Relaxed point defects in MgBeSi2C3 (P63/mmc)

Each is one defect in a periodic cell, named by the atoms that it adds and removes. Nearby atoms may have rearranged, and its site needn't be the most stable one. Unless it was free, the lattice is the bulk crystal's, which may come from another functional.

One interstitial H atom (Be18C54HMg18Si36, charge +1), loosely relaxed in r2SCAN:
127
Lattice="9.271 0 0 4.6355 8.0289 0 0 0 16.3433" pbc="T T T"
Mg 3.095 0.001 0.01
Mg 6.175 0.001 0.011
Mg 1.558 2.685 0.027
Mg 4.635 2.682 0.018
Mg 7.712 2.685 0.027
Mg 3.09 5.352 0.012
Mg 6.18 5.351 0.014
Mg 9.271 5.359 0.011
Mg 4.635 8.018 0.026
C 3.086 1.783 1.574
C 6.18 1.784 1.574
C 9.267 1.785 1.572
C 4.631 4.462 1.576
C 7.723 4.459 1.573
C 10.814 4.461 1.573
C 6.18 7.136 1.573
C 9.268 7.138 1.573
C 12.357 7.135 1.572
Si 1.545 0.895 2.269
Si 4.637 0.896 2.269
Si 7.727 0.893 2.269
Si 3.092 3.572 2.271
Si 6.18 3.573 2.27
Si 9.273 3.574 2.27
Si 4.636 6.249 2.27
Si 7.728 6.247 2.269
Si 10.815 6.248 2.269
C 1.554 0.903 4.081
C 4.645 0.904 4.082
C 7.735 0.903 4.081
Be 3.093 1.789 4.082
Be 6.183 1.789 4.083
Be 9.274 1.789 4.084
C 3.099 3.579 4.082
C 6.19 3.579 4.081
C 9.28 3.579 4.082
Be 4.638 4.466 4.082
Be 7.729 4.466 4.083
Be 10.818 4.466 4.083
C 4.645 6.256 4.082
C 7.735 6.255 4.082
C 10.826 6.255 4.082
Be 6.183 7.142 4.082
Be 9.274 7.142 4.082
Be 12.364 7.142 4.083
Si 1.548 0.896 5.894
Si 4.636 0.894 5.894
Si 7.725 0.897 5.894
Si 3.092 3.574 5.894
Si 6.182 3.573 5.893
Si 9.271 3.572 5.895
Si 4.636 6.247 5.894
Si 7.727 6.25 5.895
Si 10.818 6.249 5.895
C 3.089 1.785 6.589
C 6.175 1.785 6.589
C 9.269 1.784 6.589
C 4.634 4.46 6.588
C 7.723 4.462 6.591
C 10.812 4.461 6.59
C 6.177 7.138 6.59
C 9.269 7.136 6.59
C 12.359 7.138 6.589
Mg 1.559 2.683 8.137
Mg 7.71 2.682 8.135
Mg 4.634 8.02 8.137
Mg 3.095 0.003 8.152
Mg 6.177 0.003 8.153
Mg 4.636 2.681 8.152
Mg 3.092 5.355 8.151
Mg 6.179 5.354 8.151
Mg 9.271 5.361 8.154
C 4.639 0.897 9.746
C 7.728 0.901 9.748
C 3.095 3.575 9.743
C 6.181 3.575 9.744
C 7.729 6.248 9.749
C 10.82 6.249 9.749
C 4.639 6.253 9.747
C 1.55 0.9 9.755
C 9.274 3.577 9.763
Si 3.099 1.793 10.431
Si 6.173 1.792 10.431
Si 9.269 1.798 10.356
Si 4.634 4.466 10.433
Si 7.715 4.462 10.431
Si 10.825 4.463 10.432
Si 6.184 7.131 10.425
Si 9.271 7.138 10.435
Si 12.357 7.135 10.427
H 9.299 0.554 12.239
Be 9.271 3.583 12.228
Be 1.663 0.879 12.282
Be 4.635 0.884 12.251
Be 7.611 0.881 12.297
C 9.263 1.678 12.253
C 3.11 1.793 12.256
C 6.148 1.791 12.255
Be 3.098 3.572 12.252
Be 6.169 3.571 12.251
C 7.721 4.426 12.253
C 10.804 4.427 12.253
C 4.627 4.463 12.254
Be 4.632 6.235 12.254
Be 7.735 6.231 12.252
Be 10.805 6.232 12.252
C 6.175 7.13 12.255
C 9.262 7.124 12.254
C 12.347 7.131 12.255
Si 3.103 1.795 14.08
Si 6.166 1.797 14.08
Si 9.27 1.801 14.149
Si 4.634 4.465 14.075
Si 7.718 4.458 14.074
Si 10.822 4.459 14.074
Si 6.185 7.126 14.083
Si 9.27 7.139 14.072
Si 12.356 7.125 14.082
C 1.55 0.898 14.744
C 7.726 0.898 14.744
C 9.274 3.575 14.749
C 4.639 0.897 14.767
C 3.096 3.575 14.765
C 6.18 3.576 14.766
C 7.731 6.244 14.759
C 10.817 6.246 14.759
C 4.64 6.252 14.763

One interstitial H atom (Be18C54HMg18Si36, charge -1), loosely relaxed in r2SCAN:
127
Lattice="9.271 0 0 4.6355 8.0289 0 0 0 16.3433" pbc="T T T"
Mg 4.63 2.681 0.001
C 3.08 1.785 1.579
C 6.172 1.785 1.58
C 9.263 1.786 1.579
C 4.627 4.463 1.578
C 7.715 4.462 1.588
C 10.809 4.46 1.587
C 6.172 7.138 1.577
C 9.263 7.141 1.587
C 12.351 7.138 1.579
Si 1.54 0.896 2.271
Si 4.629 0.899 2.274
Si 7.722 0.897 2.271
Si 3.087 3.573 2.273
Si 6.173 3.573 2.274
Si 9.266 3.572 2.274
Si 10.812 6.249 2.274
Si 4.63 6.251 2.271
Si 7.721 6.251 2.274
C 1.549 0.904 4.086
C 4.638 0.904 4.088
C 7.729 0.905 4.086
Be 3.088 1.791 4.104
Be 6.176 1.791 4.101
Be 9.268 1.79 4.105
C 3.093 3.581 4.087
C 6.185 3.581 4.088
C 9.274 3.581 4.09
Be 4.632 4.465 4.11
Be 7.722 4.467 4.082
Be 10.813 4.467 4.087
C 4.639 6.256 4.086
C 7.729 6.257 4.09
C 10.819 6.257 4.09
Be 6.177 7.143 4.109
Be 9.268 7.143 4.084
Be 12.358 7.143 4.105
Si 1.544 0.899 5.903
Si 4.63 0.897 5.906
Si 7.715 0.901 5.903
Si 3.083 3.575 5.906
Si 6.177 3.573 5.906
Si 9.265 3.576 5.909
Si 4.63 6.244 5.903
Si 7.723 6.248 5.909
Si 10.809 6.25 5.909
C 3.084 1.788 6.582
C 6.168 1.788 6.583
C 9.262 1.786 6.584
C 4.626 4.457 6.58
C 7.717 4.462 6.6
C 10.805 4.463 6.597
C 6.171 7.137 6.583
C 9.261 7.138 6.598
C 12.352 7.139 6.583
Mg 9.262 0.003 8.142
Mg 3.077 0.004 8.203
Mg 6.181 0.004 8.203
Mg 4.628 2.679 8.188
Mg 7.725 2.675 8.202
Mg 10.805 2.677 8.201
Mg 6.171 5.366 8.202
Mg 9.264 5.358 8.212
Mg 12.358 5.365 8.202
C 1.588 0.927 9.665
C 7.67 0.925 9.659
C 4.63 6.193 9.653
C 4.632 0.904 9.757
C 3.089 3.572 9.759
C 6.176 3.576 9.766
C 9.271 3.553 9.785
C 7.704 6.264 9.788
C 10.826 6.261 9.786
Si 3.074 1.781 10.432
Si 6.182 1.782 10.431
Si 4.626 4.478 10.431
Si 7.72 4.463 10.44
Si 10.808 4.464 10.439
Si 9.262 7.141 10.438
Si 9.266 1.65 10.457
Si 6.052 7.214 10.458
Si 12.47 7.206 10.451
H 9.264 0.001 10.933
Be 10.811 6.25 12.15
Be 7.712 6.251 12.143
Be 4.627 0.892 12.227
Be 3.08 3.572 12.219
Be 6.173 3.572 12.217
Be 9.263 3.566 12.155
Be 7.714 0.898 12.346
C 3.078 1.782 12.257
C 6.163 1.78 12.256
C 9.256 1.799 12.281
C 4.619 4.457 12.256
C 7.71 4.457 12.257
C 10.801 4.457 12.257
C 6.181 7.125 12.281
C 9.255 7.134 12.257
C 12.332 7.126 12.276
Be 1.542 0.898 12.373
Be 4.628 6.243 12.371
Si 3.094 1.796 14.072
Si 6.165 1.792 14.071
Si 9.263 1.809 14.077
Si 4.629 4.451 14.071
Si 7.726 4.47 14.068
Si 10.801 4.469 14.068
Si 6.192 7.128 14.077
Si 9.265 7.129 14.068
Si 12.335 7.133 14.075
C 1.547 0.901 14.757
C 4.632 0.899 14.773
C 7.72 0.902 14.763
C 3.087 3.577 14.774
C 6.178 3.575 14.772
C 9.268 3.582 14.796
C 4.631 6.247 14.757
C 10.808 6.248 14.796
C 7.728 6.251 14.797
Mg 3.091 0.001 16.339
Mg 6.17 0.002 16.337
Mg 9.265 0.004 16.331
Mg 7.72 2.686 16.339
Mg 10.811 2.686 16.337
Mg 6.18 5.353 16.338
Mg 9.265 5.357 16.342
Mg 12.351 5.354 16.338

One interstitial H atom (Be18C54HMg18Si36, atomic moments summing to 0.2 μB), loosely relaxed in r2SCAN:
127
Lattice="9.271 0 0 4.6355 8.0289 0 0 0 16.3433" pbc="T T T"
Mg 1.557 2.692 0.01
Mg 4.635 2.688 0.002
Mg 7.714 2.692 0.01
Mg 6.181 5.359 -0.002
Mg 4.635 8.026 0.008
C 3.086 1.791 1.577
C 6.18 1.793 1.576
C 9.267 1.793 1.575
C 4.632 4.47 1.578
C 7.722 4.467 1.577
C 10.815 4.469 1.577
C 6.18 7.146 1.576
C 9.267 7.146 1.577
C 12.358 7.144 1.576
Si 1.545 0.904 2.267
Si 4.637 0.905 2.267
Si 7.727 0.903 2.267
Si 3.093 3.579 2.269
Si 6.18 3.581 2.269
Si 9.273 3.582 2.267
Si 4.637 6.258 2.267
Si 7.728 6.256 2.267
Si 10.816 6.257 2.267
C 1.554 0.911 4.082
C 4.644 0.912 4.082
C 7.735 0.911 4.082
Be 3.093 1.797 4.082
Be 6.183 1.797 4.083
Be 9.274 1.797 4.084
C 3.099 3.588 4.082
C 6.19 3.588 4.082
C 9.28 3.587 4.081
Be 4.638 4.474 4.081
Be 7.728 4.474 4.082
Be 10.818 4.474 4.082
C 4.644 6.264 4.081
C 7.734 6.264 4.082
C 10.825 6.264 4.082
Be 9.273 7.15 4.082
Be 6.183 7.15 4.082
Be 12.364 7.15 4.083
Si 1.548 0.904 5.896
Si 4.636 0.903 5.896
Si 7.726 0.905 5.896
Si 3.092 3.582 5.895
Si 6.182 3.582 5.895
Si 9.272 3.58 5.896
Si 4.636 6.255 5.895
Si 7.726 6.258 5.897
Si 10.818 6.257 5.897
C 3.088 1.794 6.586
C 6.176 1.793 6.586
C 9.269 1.792 6.586
C 4.633 4.468 6.586
C 7.724 4.47 6.587
C 10.812 4.469 6.587
C 6.176 7.145 6.587
C 9.269 7.144 6.586
C 12.36 7.146 6.587
Mg 3.093 0.01 8.167
Mg 6.177 0.01 8.168
Mg 1.558 2.691 8.154
Mg 4.635 2.688 8.168
Mg 7.713 2.691 8.151
Mg 6.18 5.361 8.166
Mg 9.271 5.368 8.169
Mg 12.362 5.362 8.167
Mg 4.635 8.028 8.155
C 1.552 0.904 9.749
C 4.637 0.9 9.74
C 7.725 0.905 9.742
C 3.095 3.581 9.738
C 6.182 3.58 9.738
C 4.638 6.256 9.742
C 7.73 6.253 9.743
C 10.819 6.253 9.743
C 9.274 3.581 9.755
Si 3.099 1.792 10.431
Si 6.171 1.789 10.431
Si 9.269 1.793 10.356
Si 4.635 4.462 10.433
Si 7.717 4.46 10.432
Si 10.823 4.459 10.432
Si 6.184 7.129 10.425
Si 9.271 7.135 10.436
Si 12.357 7.133 10.428
H 9.304 0.524 12.24
Be 9.271 3.549 12.232
Be 1.665 0.849 12.281
Be 4.634 0.856 12.25
Be 7.611 0.851 12.291
C 9.262 1.645 12.254
C 3.11 1.761 12.255
C 6.147 1.759 12.255
Be 3.097 3.544 12.253
Be 6.168 3.542 12.251
C 4.627 4.43 12.254
C 7.722 4.39 12.253
C 10.803 4.392 12.253
Be 4.632 6.206 12.253
Be 7.735 6.201 12.253
Be 10.805 6.202 12.253
C 6.176 7.095 12.255
C 9.262 7.092 12.254
C 12.346 7.096 12.255
Si 3.104 1.793 14.079
Si 6.166 1.793 14.079
Si 9.27 1.798 14.149
Si 4.634 4.462 14.075
Si 7.72 4.455 14.075
Si 10.821 4.457 14.075
Si 6.186 7.123 14.083
Si 9.27 7.136 14.072
Si 12.356 7.123 14.081
C 1.551 0.902 14.749
C 4.639 0.901 14.771
C 7.725 0.902 14.752
C 3.095 3.579 14.771
C 6.18 3.58 14.771
C 9.275 3.581 14.76
C 7.732 6.249 14.765
C 4.639 6.256 14.767
C 10.816 6.251 14.766
Mg 3.095 0.009 16.338
Mg 6.175 0.009 16.339
Mg 9.271 5.367 16.34
Mg 12.361 5.36 16.34
